Relaxed surfaces of CaMg2Ge2Li4N6 (P-1)

Miller indices refer to the conventional cell with roughly a = 5.8 Å, b = 6.0 Å, c = 5.7 Å, alpha = 94.2°, beta = 90.0°, gamma = 121.0°. A slab's termination, or an adsorbate's site, needn't be the most stable one. Unless it was free, the lattice is the bulk crystal's, which may come from another functional.

A (001) slab (2 Ca, 4 Ge, 8 Li, 4 Mg and 12 N atoms), relaxed in r2SCAN:
30
Lattice="5.7587 0 0 -2.6726 5.1558 0 0 0 24.9482" pbc="T T F"
Li 1.932 3.374 7.45
Li 4.303 1.669 7.531
Ge 1.631 0.033 7.802
N 0.732 5.011 8.023
N 3.842 3.614 8.129
N 0.842 1.578 8.348
Mg -0.073 3.23 9.17
Ca 2.482 5.079 9.65
Mg 2.101 1.683 10.121
N 1.145 3.357 10.952
N 3.883 1.348 11.169
N 1.226 0.003 11.345
Li 3.422 3.267 11.679
Ge 0.435 4.897 11.69
Li -0.022 1.786 11.791
Li 1.478 3.06 13.157
Li 3.793 1.579 13.269
Ge -1.651 5.104 13.258
N 0.23 4.843 13.603
N 3.332 3.498 13.779
N 0.311 1.489 13.997
Mg -0.644 3.163 14.827
Ca 2.061 4.922 15.298
Mg 1.529 1.615 15.778
N 0.614 3.268 16.6
N 3.373 1.232 16.819
N -1.948 4.99 16.925
Ge -0.175 4.813 17.146
Li 2.912 3.177 17.417
Li -0.476 1.472 17.498

A (1-10) slab (2 Ca, 4 Ge, 8 Li, 4 Mg and 12 N atoms), relaxed in r2SCAN:
30
Lattice="5.6714 0 0 0.5516 5.7323 0 0 0 24.0348" pbc="T T F"
Li 2.5 2.321 7.535
Li 4.035 3.957 7.663
N 4.574 1.865 7.823
Mg 0.316 0.295 7.869
N 1.968 4.236 7.97
N 1.865 1.117 9.274
Ge 3.795 1.195 9.335
Ca 0.38 3.042 9.396
Ge 2.645 4.945 9.533
N 4.584 5.002 9.506
N 4.439 1.853 10.94
N 1.877 4.34 11.108
Li 2.332 1.99 11.198
Mg 5.852 5.692 11.227
Li 4.003 3.745 11.396
Li 2.837 5.444 12.639
Li 3.957 1.466 12.836
Mg 0.988 3.497 12.808
N 4.963 4.849 12.927
N 1.849 1.604 13.094
N 2.256 4.187 14.529
Ge 4.195 4.244 14.502
Ca 0.237 0.415 14.638
Ge 2.493 2.262 14.7
N 4.423 2.34 14.76
N 4.872 4.953 16.065
N 1.714 1.591 16.212
Mg 5.972 3.162 16.165
Li 2.805 5.232 16.372
Li 3.788 1.135 16.5

A (1-21) slab (4 Ca, 8 Ge, 16 Li, 8 Mg and 24 N atoms), relaxed in r2SCAN with the first 28 atoms held:
60
Lattice="7.6858 0 0 1.895 8.0086 0 0 0 25.0048" pbc="T T F"
Li 7.551 0.518 10.346
Ge 3.848 5.406 10.392
Mg 1.674 3.308 10.819
N 3.805 3.645 10.934
N 2.316 6.449 10.94
N 7.388 4.008 10.993
Ca 7.556 6.474 11.141
N 5.829 0.932 11.289
N 1.726 1.295 11.348
N 5.11 6.5 11.342
Mg 3.857 1.632 11.463
Li 5.666 4.422 11.936
Ge 3.578 7.543 11.89
Li 7.326 2.27 12.049
Li 1.983 5.907 12.955
Ge 5.731 0.634 13.114
Li 3.643 3.756 13.068
Mg 5.452 6.545 13.542
N 4.199 1.677 13.663
N 7.583 6.882 13.657
N 3.48 7.246 13.715
Ca 1.753 1.703 13.864
N 1.921 4.169 14.012
N 6.993 1.729 14.064
N 5.504 4.532 14.071
Mg 7.635 4.869 14.185
Ge 5.46 2.771 14.613
Li 9.444 7.659 14.659
Li 4.112 7.671 7.554
Li 5.734 5.292 7.752
Ge 7.636 2.149 7.989
Mg 5.459 0.083 8.175
N 7.592 0.406 8.161
Ca 3.731 3.114 8.222
N 6.231 3.297 8.206
N 3.615 0.786 8.361
N 3.938 5.718 8.545
N 1.302 3.197 8.654
N 7.54 6.108 8.684
Mg 1.973 6.414 8.698
Ge 7.516 4.375 9.188
Li 2.015 1.207 9.313
Li 5.397 7.094 9.39
Li 5.802 2.716 10.249
Li 3.507 5.461 14.756
Li 3.912 1.083 15.615
Li 7.294 6.97 15.692
Ge 1.793 3.802 15.817
Mg 7.336 1.763 16.307
N 1.769 2.069 16.321
N 8.007 4.98 16.351
N 5.371 2.46 16.459
N 5.693 7.391 16.644
Mg 1.955 0.085 16.83
N 3.078 4.88 16.798
Ca 5.578 5.063 16.783
N 9.402 7.771 16.844
Ge 1.672 6.028 17.016
Li 3.575 2.885 17.253
Li 5.197 0.507 17.45
